Relaxed structures: R-3m NaScO2(0001) on R-3m RbDyO2(0001)

8 cells of NaScO2(0001) on 6 of RbDyO2(0001), with [1-210] along [1-100]; the film is strained by −4.9% and −4.9% in the plane and +2.1% along its normal. The learned potential PET-MAD placed the film on the substrate, for up to three pairs of terminations. DFT then relaxed up to 6 Å on each side of the interface, with the rest of the substrate held and the rest of the film rigid, and the same atoms of each slab alone.

The interface (18 Dy, 32 Na, 100 O, 18 Rb and 32 Sc atoms), relaxed in r2SCAN+rVV10:
200
Lattice="-5.1997 -3.002 0 5.1997 -9.0061 0 0 0 56" pbc="T T F"
Rb 1.603 -9.084 7.464
Rb -0.13 -6.082 7.464
Rb -1.863 -3.079 7.464
O 3.398 -10.044 9.3
O 1.665 -7.042 9.3
O -0.069 -4.04 9.3
O 0.041 -9.98 9.41
O -1.693 -6.978 9.41
O -3.426 -3.976 9.41
Dy 3.473 -7.999 10.394
Dy 1.74 -4.997 10.394
Dy 0.006 -1.995 10.394
Dy 1.717 -11.014 10.542
Dy -0.016 -8.012 10.542
Dy -1.749 -5.01 10.542
O 5.16 -9.027 11.611
O 3.427 -6.024 11.611
O 1.694 -3.022 11.611
O 1.754 -8.991 11.663
O 0.02 -5.989 11.663
O -1.713 -2.987 11.663
Rb 0 -10.007 13.709
Rb -1.733 -7.005 13.709
Rb 1.733 -7.005 13.709
Rb -3.466 -4.003 13.709
Rb 0 -4.003 13.709
Rb -1.733 -1.001 13.709
O 0 -8.005 15.803
O 3.466 -8.005 15.803
O -1.733 -5.003 15.803
O 1.733 -5.003 15.803
O -3.466 -2.001 15.803
O 0 -2.001 15.803
Dy 1.733 -9.006 16.947
Dy 0 -6.004 16.947
Dy 3.466 -6.004 16.947
Dy -1.733 -3.002 16.947
Dy 1.733 -3.002 16.947
Dy 0 0 16.947
O 0 -10.007 18.091
O -1.733 -7.005 18.091
O 1.733 -7.005 18.091
O -3.466 -4.003 18.091
O 0 -4.003 18.091
O -1.733 -1.001 18.091
Rb 0 -8.005 20.185
Rb 3.466 -8.005 20.185
Rb -1.733 -5.003 20.185
Rb 1.733 -5.003 20.185
Rb -3.466 -2.001 20.185
Rb 0 -2.001 20.185
O 1.768 -8.995 22.302
O 0.028 -5.971 22.303
O 3.44 -6.029 22.256
O -1.701 -2.991 22.322
O 1.696 -3.017 22.263
O -0.028 -0.018 22.272
Dy 0.001 -10.012 23.364
Dy -1.737 -7.015 23.385
Dy -3.478 -3.995 23.4
Dy -0.002 -4.006 23.434
Dy 3.467 -9.993 23.504
Dy 1.752 -7.012 23.468
O -0.016 -8.012 24.425
O -1.787 -5.056 24.523
O -3.482 -2.014 24.479
O 3.462 -7.998 24.655
O 1.77 -4.934 24.669
O 0.068 -1.987 24.675
Na 1.679 -2.923 26.135
Rb 0.3 -9.747 26.485
Rb -0.04 -6.21 26.452
Rb -1.844 -3.12 26.473
Na 2.773 -5.219 26.924
Na 2.767 -8.223 26.951
Na 0.103 -0.716 26.953
O 1.88 -6.642 28.425
O 1.87 -3.645 28.391
O 1.889 -9.619 28.531
O 4.448 -8.154 28.482
O -0.751 -8.127 28.465
O -3.388 -3.622 28.516
O -0.777 -5.072 28.576
O -0.733 -2.089 28.563
Sc 0.986 -8.118 29.624
Sc -1.616 -6.609 29.611
Sc 3.594 -6.622 29.648
Sc 0.98 -5.11 29.604
Sc 0.997 -2.133 29.618
Sc 0.997 -11.129 29.652
Sc 3.593 -9.633 29.697
Sc -1.616 -3.616 29.686
O 0.115 -9.614 30.784
O 2.714 -8.1 30.803
O 0.127 -6.622 30.763
O -2.485 -5.137 30.804
O 2.716 -5.121 30.767
O 0.139 -3.629 30.797
O -2.491 -2.114 30.836
O 0.136 -0.618 30.817
Na 1.847 -9.615 32.396
Na -0.749 -8.114 32.377
Na 4.458 -8.118 32.395
Na 1.849 -6.612 32.379
Na -0.741 -5.127 32.382
Na -3.349 -3.627 32.396
Na 1.856 -3.623 32.38
Na -0.734 -2.121 32.398
O 0.988 -11.123 33.98
O 3.588 -9.622 33.98
O 0.988 -8.121 33.98
O -1.612 -6.62 33.98
O 3.588 -6.62 33.98
O 0.988 -5.119 33.98
O -1.612 -3.618 33.98
O 0.988 -2.116 33.98
Sc 0.121 -9.622 35.138
Sc 2.721 -8.121 35.138
Sc 0.121 -6.62 35.138
Sc -2.478 -5.119 35.138
Sc 2.721 -5.119 35.138
Sc 0.121 -3.618 35.138
Sc -2.478 -2.117 35.138
Sc 0.121 -0.616 35.138
O 1.854 -9.622 36.296
O -0.746 -8.121 36.296
O 4.454 -8.121 36.296
O 1.854 -6.62 36.296
O -0.746 -5.119 36.296
O -3.345 -3.618 36.296
O 1.854 -3.618 36.296
O -0.746 -2.117 36.296
Na 0.988 -11.123 37.87
Na 3.588 -9.622 37.87
Na 0.988 -8.121 37.87
Na -1.612 -6.62 37.87
Na 3.588 -6.62 37.87
Na 0.988 -5.119 37.87
Na -1.612 -3.618 37.87
Na 0.988 -2.117 37.87
O 0.121 -9.622 39.444
O 2.721 -8.121 39.444
O 0.121 -6.62 39.444
O -2.479 -5.119 39.444
O 2.721 -5.119 39.444
O 0.121 -3.618 39.444
O -2.479 -2.116 39.444
O 0.121 -0.616 39.444
Sc 1.854 -9.622 40.603
Sc -0.745 -8.121 40.603
Sc 4.454 -8.121 40.603
Sc 1.855 -6.62 40.603
Sc -0.745 -5.119 40.603
Sc -3.345 -3.618 40.603
Sc 1.855 -3.618 40.603
Sc -0.745 -2.117 40.603
O 0.988 -11.123 41.761
O 3.587 -9.622 41.761
O 0.988 -8.121 41.761
O -1.612 -6.62 41.761
O 3.587 -6.62 41.761
O 0.988 -5.119 41.761
O -1.612 -3.618 41.761
O 0.988 -2.117 41.761
Na 0.113 -9.622 43.346
Na 0.113 -6.62 43.346
Na 0.113 -3.618 43.346
Na 0.113 -0.616 43.346
Na 2.728 -8.122 43.352
Na -2.472 -5.12 43.352
Na 2.728 -5.12 43.352
Na -2.472 -2.118 43.352
O 1.877 -9.623 44.887
O -0.766 -8.121 44.912
O 4.434 -8.121 44.912
O 1.877 -6.62 44.887
O -0.766 -5.119 44.912
O -3.323 -3.619 44.887
O 1.877 -3.619 44.887
O -0.766 -2.117 44.912
Sc 0.979 -11.123 46.006
Sc 0.979 -8.121 46.006
Sc 0.979 -5.119 46.006
Sc 0.979 -2.117 46.006
Sc 3.606 -9.621 46.123
Sc -1.593 -6.619 46.123
Sc 3.606 -6.619 46.123
Sc -1.593 -3.617 46.123
O 0.15 -9.623 47.15
O 0.15 -6.621 47.15
O 0.15 -3.619 47.15
O 0.15 -0.617 47.15
O 2.687 -8.122 47.226
O -2.513 -5.12 47.226
O 2.687 -5.12 47.226
O -2.513 -2.118 47.226
Na 1.799 -9.625 48.576
Na 1.799 -6.623 48.576
Na -3.4 -3.621 48.576
Na 1.799 -3.621 48.576

The strained slab of R-3m NaScO2(0001) alone (32 Na, 64 O and 32 Sc atoms), relaxed in r2SCAN+rVV10:
128
Lattice="-5.1997 -3.002 0 5.1997 -9.0061 0 0 0 34.56" pbc="T T F"
Na 2.539 -8.226 6.586
Na 2.775 -5.118 6.602
Na -2.301 -5.016 6.585
Na 0.091 -0.662 6.601
O 4.4 -8.153 7.879
O 1.877 -6.624 7.888
O -3.356 -3.64 7.888
O 1.907 -3.589 7.878
O 1.849 -9.628 7.98
O -0.764 -8.121 7.971
O -0.74 -5.119 7.979
O -0.738 -2.102 7.97
Sc 0.983 -11.117 9.023
Sc 0.983 -5.113 9.022
Sc 3.568 -9.641 9.129
Sc 0.963 -8.124 9.063
Sc -1.588 -6.614 9.129
Sc 3.595 -6.628 9.101
Sc -1.6 -3.599 9.062
Sc 0.988 -2.128 9.1
O 0.119 -9.637 10.217
O 2.711 -8.117 10.241
O 0.147 -6.608 10.228
O -2.48 -5.109 10.241
O 2.712 -5.123 10.225
O 0.132 -3.625 10.216
O -2.504 -2.135 10.228
O 0.127 -0.612 10.225
Na 1.843 -9.627 11.824
Na -0.742 -8.124 11.829
Na 4.458 -8.125 11.826
Na 1.853 -6.617 11.821
Na -0.739 -5.113 11.824
Na -3.35 -3.618 11.821
Na 1.852 -3.625 11.825
Na -0.747 -2.124 11.829
O 0.987 -11.126 13.401
O 3.587 -9.625 13.401
O 0.987 -8.124 13.401
O -1.613 -6.623 13.401
O 3.587 -6.623 13.401
O 0.987 -5.122 13.401
O -1.613 -3.621 13.401
O 0.987 -2.12 13.401
Sc 0.121 -9.625 14.56
Sc 2.72 -8.124 14.56
Sc 0.121 -6.623 14.56
Sc -2.479 -5.122 14.56
Sc 2.72 -5.122 14.56
Sc 0.121 -3.621 14.56
Sc -2.479 -2.12 14.56
Sc 0.121 -0.619 14.56
O 1.854 -9.626 15.718
O -0.746 -8.125 15.718
O 4.453 -8.125 15.718
O 1.854 -6.623 15.718
O -0.746 -5.122 15.718
O -3.346 -3.621 15.718
O 1.854 -3.622 15.718
O -0.746 -2.12 15.718
Na 0.987 -11.126 17.292
Na 3.587 -9.625 17.292
Na 0.987 -8.124 17.292
Na -1.613 -6.623 17.292
Na 3.587 -6.623 17.292
Na 0.987 -5.122 17.292
Na -1.613 -3.621 17.292
Na 0.987 -2.12 17.292
O 0.12 -9.625 18.866
O 2.72 -8.124 18.866
O 0.12 -6.623 18.866
O -2.479 -5.122 18.866
O 2.72 -5.122 18.866
O 0.12 -3.621 18.866
O -2.479 -2.12 18.866
O 0.12 -0.619 18.866
Sc 1.854 -9.625 20.024
Sc -0.746 -8.124 20.024
Sc 4.454 -8.124 20.024
Sc 1.854 -6.623 20.024
Sc -0.746 -5.122 20.024
Sc -3.346 -3.621 20.024
Sc 1.854 -3.621 20.024
Sc -0.746 -2.12 20.024
O 0.987 -11.127 21.182
O 3.587 -9.626 21.182
O 0.987 -8.125 21.182
O -1.613 -6.623 21.182
O 3.587 -6.624 21.182
O 0.987 -5.122 21.182
O -1.613 -3.622 21.182
O 0.987 -2.12 21.182
Na 0.113 -9.625 22.768
Na 2.727 -8.125 22.774
Na 0.113 -6.623 22.768
Na -2.472 -5.123 22.774
Na 2.727 -5.123 22.774
Na 0.113 -3.621 22.768
Na -2.472 -2.121 22.774
Na 0.113 -0.619 22.768
O 1.876 -9.626 24.308
O -0.766 -8.125 24.333
O 4.433 -8.125 24.333
O 1.876 -6.624 24.308
O -0.766 -5.123 24.333
O -3.324 -3.622 24.308
O 1.876 -3.622 24.308
O -0.766 -2.121 24.333
Sc 0.978 -11.126 25.428
Sc 0.978 -8.124 25.428
Sc 0.978 -5.122 25.428
Sc 0.978 -2.12 25.428
Sc 3.605 -9.625 25.544
Sc -1.594 -6.623 25.544
Sc 3.605 -6.623 25.544
Sc -1.594 -3.621 25.544
O 0.15 -9.626 26.571
O 2.686 -8.125 26.648
O 0.149 -6.624 26.571
O -2.514 -5.123 26.648
O 2.686 -5.123 26.648
O 0.15 -3.622 26.571
O -2.514 -2.121 26.648
O 0.149 -0.62 26.571
Na 1.799 -9.628 27.998
Na 1.799 -6.626 27.998
Na -3.401 -3.624 27.998
Na 1.799 -3.624 27.998
